Relaxed structures: Fm-3m HfN(100) on Fm-3m ZrC(100)

1 cell of HfN(100) on 1 of ZrC(100), with [01-1] along [011]; the film is strained by +4.2% and +4.2% in the plane and −1.2% along its normal. The learned potential PET-MAD placed the film on the substrate, for up to three pairs of terminations. DFT then relaxed up to 6 Å on each side of the interface, with the rest of the substrate held and the rest of the film rigid, and the same atoms of each slab alone.

The strained slab of Fm-3m HfN(100) alone (6 Hf and 6 N atoms), relaxed in r2SCAN+rVV10:
12
Lattice="3.3272 0 0 0 3.3272 0 0 0 25.6" pbc="T T F"
N 0.004 3.327 7.226
Hf 1.668 1.663 7.381
N 1.667 1.663 9.446
Hf 0.004 0 9.528
N 0.003 0 11.743
Hf 1.667 1.664 11.677
Hf 0.003 0.001 13.909
N 1.666 1.664 13.909
Hf 1.667 1.662 16.135
N 0.007 3.326 16.163
Hf 0.007 3.325 18.259
N 1.673 1.662 18.426
